Relaxed structures: Fm-3m Cu(111) on I-42d CuAlS2(101)

12 cells of Cu(111) on 2 of CuAlS2(101), with [2-31] along [11-1]; the film is strained by −2.1% and −4.7% in the plane and +2.0% along its normal. The learned potential PET-MAD placed the film on the substrate, for up to three pairs of terminations. DFT then relaxed up to 6 Å on each side of the interface, with the rest of the substrate held and the rest of the film rigid, and the same atoms of each slab alone.

The interface (Al16Cu88S32), relaxed in r2SCAN+rVV10:
136
Lattice="-2.6386 5.8518 0 -7.9158 -5.8518 0 0 0 43.2" pbc="T T F"
S -6.588 -4.226 6.66
S -3.95 1.626 6.66
S -6.609 -0.674 7.591
S -1.332 -0.674 7.591
Al -5.691 -2.648 7.817
Al -3.052 3.203 7.817
Al -7.905 -4.879 8.297
Al -5.266 0.973 8.297
S -9.143 -3.061 9.001
S -6.504 2.791 9.001
Cu -7.759 -1.277 9.46
Cu -2.482 -1.278 9.46
S -9.264 0.417 10.114
S -3.987 0.417 10.114
Cu -5.319 -3.644 10.663
Cu -2.68 2.208 10.663
S -6.584 -1.848 11.34
S -3.945 4.004 11.34
Al -5.277 -0.097 11.888
Al -2.639 5.755 11.888
S -6.562 1.663 12.477
S -1.285 1.663 12.477
Al -7.916 -2.428 13.066
Al -5.277 3.424 13.066
S -9.235 -0.683 13.623
S -3.958 -0.683 13.623
Cu -7.916 1.093 14.243
Cu -2.639 1.093 14.243
S -6.631 -2.999 14.832
S -3.993 2.853 14.832
Cu -5.277 -1.238 15.421
Cu -2.639 4.614 15.421
S -6.597 0.538 16.041
S -1.319 0.538 16.041
Al -7.916 -3.569 16.598
Al -5.277 2.283 16.598
S -9.2 -1.809 17.187
S -3.923 -1.809 17.187
Al -7.916 -0.048 17.776
Al -2.639 -0.048 17.776
S -6.596 -4.156 18.334
S -3.958 1.696 18.334
Cu -5.277 -2.38 18.953
Cu -2.639 3.472 18.953
S -6.607 -0.613 19.512
S -1.346 -0.616 19.53
Cu -7.883 -4.732 20.16
Cu -5.22 1.107 20.174
S -6.576 2.88 20.709
S -1.318 2.889 20.71
Al -7.91 -1.207 21.245
Al -2.62 -1.224 21.289
S -9.203 0.505 21.934
S -3.934 0.5 21.979
Al -5.28 -3.559 22.438
Al -2.583 2.248 22.492
S -6.5 -1.713 22.928
S -3.868 4.066 22.983
Cu -10.117 -0.325 23.988
Cu -5.078 -0.081 23.989
S -1.138 1.592 24.078
Cu -8.309 -2.102 24.216
S -6.641 1.828 24.218
Cu -3.11 -1.763 24.265
Cu -5.936 -1.721 26.047
Cu -2.159 3.672 26.041
Cu -5.691 -4.189 26.065
Cu -1.981 1.187 26.136
Cu -1.712 -1.262 26.248
Cu -8.147 -0.739 26.184
Cu -3.921 -0.3 26.161
Cu -6.111 0.67 26.2
Cu -4.16 2.166 26.205
Cu -7.67 -5.642 26.316
Cu -7.882 -3.216 26.305
Cu -3.752 -2.722 26.316
Cu -6.46 -3.002 28.224
Cu -6.71 -0.577 28.249
Cu -2.736 2.374 28.214
Cu -8.475 -4.476 28.33
Cu -8.691 -2.024 28.309
Cu -4.513 -1.539 28.311
Cu -2.527 -0.065 28.271
Cu -8.892 0.424 28.305
Cu -4.727 0.894 28.279
Cu -6.928 1.847 28.3
Cu -4.953 3.329 28.313
Cu -2.97 4.785 28.322
Cu -7.08 -4.247 30.387
Cu -5.109 -2.802 30.382
Cu -7.295 -1.822 30.371
Cu -3.122 -1.324 30.389
Cu -9.498 -0.838 30.396
Cu -5.324 -0.356 30.381
Cu -1.147 0.128 30.407
Cu -7.518 0.616 30.398
Cu -3.343 1.114 30.366
Cu -5.544 2.081 30.4
Cu -1.371 2.569 30.391
Cu -3.569 3.537 30.386
Cu -7.665 -5.519 32.486
Cu -5.686 -4.056 32.486
Cu -7.885 -3.081 32.486
Cu -3.707 -2.593 32.486
Cu -5.906 -1.618 32.486
Cu -1.728 -1.13 32.486
Cu -8.105 -0.642 32.486
Cu -3.927 -0.155 32.486
Cu -6.126 0.821 32.486
Cu -1.948 1.308 32.486
Cu -4.147 2.284 32.486
Cu -2.168 3.747 32.486
Cu -8.47 -4.369 34.557
Cu -6.491 -2.906 34.557
Cu -8.69 -1.93 34.557
Cu -4.512 -1.443 34.557
Cu -6.711 -0.468 34.557
Cu -2.533 0.02 34.557
Cu -8.91 0.508 34.557
Cu -4.732 0.996 34.557
Cu -6.931 1.971 34.557
Cu -2.753 2.458 34.557
Cu -4.952 3.434 34.557
Cu -2.973 4.897 34.557
Cu -7.073 -4.187 36.634
Cu -5.094 -2.724 36.634
Cu -7.293 -1.748 36.634
Cu -3.115 -1.261 36.634
Cu -9.492 -0.773 36.634
Cu -5.314 -0.285 36.634
Cu -1.136 0.202 36.634
Cu -7.513 0.69 36.634
Cu -3.335 1.178 36.634
Cu -5.534 2.153 36.634
Cu -1.356 2.64 36.634
Cu -3.555 3.616 36.634

The strained slab of Fm-3m Cu(111) alone (Cu72), relaxed in r2SCAN+rVV10:
72
Lattice="-2.6386 5.8518 0 -7.9158 -5.8518 0 0 0 24" pbc="T T F"
Cu -7.875 -3.224 6.758
Cu -5.896 -1.761 6.757
Cu -8.095 -0.786 6.757
Cu -3.917 -0.298 6.758
Cu -10.293 0.189 6.757
Cu -6.116 0.677 6.757
Cu -1.938 1.165 6.758
Cu -8.314 1.652 6.757
Cu -4.137 2.14 6.757
Cu -6.336 3.115 6.757
Cu -2.158 3.603 6.757
Cu -4.357 4.578 6.757
Cu -8.459 -4.494 8.847
Cu -6.48 -3.031 8.846
Cu -8.679 -2.055 8.846
Cu -4.501 -1.568 8.846
Cu -6.7 -0.592 8.846
Cu -2.522 -0.105 8.846
Cu -8.899 0.383 8.845
Cu -4.721 0.871 8.845
Cu -6.92 1.846 8.846
Cu -2.742 2.333 8.846
Cu -4.941 3.309 8.845
Cu -2.962 4.772 8.845
Cu -7.074 -4.287 10.943
Cu -5.095 -2.824 10.943
Cu -7.294 -1.849 10.943
Cu -3.116 -1.361 10.943
Cu -9.493 -0.873 10.942
Cu -5.315 -0.386 10.943
Cu -1.137 0.102 10.943
Cu -7.514 0.59 10.942
Cu -3.336 1.077 10.943
Cu -5.535 2.053 10.942
Cu -1.357 2.54 10.943
Cu -3.556 3.515 10.942
Cu -7.653 -5.555 13.037
Cu -5.674 -4.092 13.037
Cu -7.873 -3.117 13.037
Cu -3.695 -2.63 13.037
Cu -5.894 -1.654 13.037
Cu -1.716 -1.167 13.037
Cu -8.093 -0.679 13.037
Cu -3.915 -0.191 13.037
Cu -6.114 0.784 13.037
Cu -1.936 1.272 13.037
Cu -4.135 2.247 13.037
Cu -2.156 3.71 13.037
Cu -8.458 -4.405 15.108
Cu -6.479 -2.942 15.108
Cu -8.678 -1.967 15.108
Cu -4.5 -1.479 15.108
Cu -6.699 -0.504 15.108
Cu -2.521 -0.016 15.108
Cu -8.898 0.471 15.108
Cu -4.72 0.959 15.108
Cu -6.919 1.934 15.108
Cu -2.741 2.422 15.108
Cu -4.94 3.397 15.108
Cu -2.961 4.86 15.108
Cu -7.061 -4.223 17.185
Cu -5.082 -2.76 17.185
Cu -7.281 -1.785 17.185
Cu -3.103 -1.297 17.185
Cu -9.48 -0.809 17.185
Cu -5.302 -0.322 17.185
Cu -1.124 0.166 17.185
Cu -7.501 0.653 17.185
Cu -3.323 1.141 17.185
Cu -5.522 2.116 17.185
Cu -1.344 2.604 17.185
Cu -3.543 3.579 17.185

The interface (Al16Cu88S32), relaxed in r2SCAN+rVV10:
136
Lattice="-2.6386 5.8518 0 -7.9158 -5.8518 0 0 0 43.2" pbc="T T F"
S -9.568 -1.872 6.639
S -4.291 -1.872 6.639
Cu -8.013 -3.168 7.248
Cu -5.374 2.683 7.248
Cu -8.242 -0.597 7.877
Cu -2.965 -0.597 7.877
S -6.486 -4.327 8.178
S -3.848 1.525 8.178
Al -5.192 -2.464 8.581
Al -2.554 3.387 8.581
S -6.527 -0.74 9.295
S -1.249 -0.739 9.295
Al -7.925 -4.789 9.876
Al -5.286 1.062 9.876
S -6.608 2.801 10.434
S -1.331 2.801 10.434
Cu -7.917 -1.281 11.038
Cu -2.64 -1.281 11.038
S -9.27 0.474 11.633
S -3.993 0.474 11.633
Cu -5.277 -3.618 12.222
Cu -2.639 2.234 12.222
S -6.596 -1.842 12.842
S -3.958 4.01 12.842
Al -5.277 -0.097 13.399
Al -2.639 5.755 13.399
S -6.562 1.663 13.988
S -1.285 1.663 13.988
Al -7.916 -2.428 14.577
Al -5.277 3.424 14.577
S -9.235 -0.683 15.134
S -3.958 -0.683 15.134
Cu -7.916 1.093 15.754
Cu -2.639 1.093 15.754
S -6.631 -2.999 16.343
S -3.993 2.853 16.343
Cu -5.277 -1.238 16.932
Cu -2.639 4.614 16.932
S -6.597 0.538 17.552
S -1.319 0.538 17.552
Al -7.916 -3.569 18.11
Al -5.277 2.283 18.11
S -9.2 -1.809 18.698
S -3.923 -1.809 18.698
Al -7.916 -0.044 19.277
Al -2.646 -0.039 19.27
S -6.596 -4.158 19.852
S -3.969 1.691 19.853
Cu -5.279 -2.386 20.46
Cu -2.656 3.471 20.458
S -6.619 -0.611 21.024
S -1.354 -0.596 21.018
Cu -7.865 -4.735 21.679
Cu -5.26 1.138 21.675
S -6.576 2.927 22.235
S -1.33 2.865 22.22
Al -7.997 -1.187 22.716
Al -2.731 -1.093 22.736
S -9.151 0.577 23.449
S -3.961 0.632 23.488
Al -5.04 -3.638 24.096
Al -2.531 2.342 24.09
S -6.558 -1.839 24.33
S -3.82 4.279 24.295
Cu -4.101 0.758 26.048
Cu -8.08 -2.184 26.12
Cu -8.314 0.307 26.136
Cu -7.864 -4.607 26.215
Cu -6.09 -0.654 26.216
Cu -1.895 -0.218 26.208
Cu -6.352 1.758 26.185
Cu -2.33 4.644 26.247
Cu -3.905 -1.68 26.275
Cu -4.362 3.172 26.259
Cu -5.872 -3.133 26.381
Cu -2.094 2.196 26.378
Cu -5.497 0.576 28.24
Cu -7.282 -3.332 28.347
Cu -9.455 -2.344 28.343
Cu -7.487 -0.896 28.264
Cu -3.303 -0.393 28.276
Cu -9.677 0.086 28.273
Cu -3.543 2.028 28.323
Cu -5.732 3.007 28.34
Cu -3.746 4.462 28.337
Cu -5.288 -1.853 28.376
Cu -1.319 1.032 28.37
Cu -7.707 1.532 28.361
Cu -6.458 -4.526 30.432
Cu -8.654 -3.542 30.436
Cu -4.471 -3.055 30.435
Cu -6.676 -2.076 30.436
Cu -2.493 -1.59 30.427
Cu -8.862 -1.095 30.415
Cu -4.682 -0.606 30.418
Cu -0.501 -0.136 30.432
Cu -6.883 0.353 30.403
Cu -2.718 0.843 30.423
Cu -4.917 1.813 30.417
Cu -2.933 3.281 30.43
Cu -7.845 -4.722 32.525
Cu -5.867 -3.259 32.525
Cu -8.065 -2.283 32.525
Cu -3.888 -1.796 32.525
Cu -6.086 -0.82 32.525
Cu -1.909 -0.333 32.525
Cu -8.285 0.155 32.525
Cu -4.107 0.642 32.525
Cu -6.306 1.618 32.525
Cu -2.128 2.106 32.525
Cu -4.327 3.081 32.525
Cu -2.348 4.544 32.525
Cu -7.26 -3.434 34.596
Cu -5.281 -1.971 34.596
Cu -7.48 -0.995 34.596
Cu -3.302 -0.508 34.596
Cu -9.679 -0.02 34.596
Cu -5.501 0.468 34.596
Cu -1.323 0.955 34.596
Cu -7.7 1.443 34.596
Cu -3.522 1.931 34.596
Cu -5.721 2.906 34.596
Cu -1.543 3.394 34.596
Cu -3.742 4.369 34.596
Cu -6.458 -4.591 36.673
Cu -8.657 -3.616 36.673
Cu -4.479 -3.128 36.673
Cu -6.678 -2.153 36.673
Cu -2.501 -1.665 36.673
Cu -8.877 -1.177 36.673
Cu -4.699 -0.69 36.673
Cu -0.522 -0.202 36.673
Cu -6.898 0.286 36.673
Cu -2.72 0.773 36.673
Cu -4.919 1.748 36.673
Cu -2.94 3.211 36.673
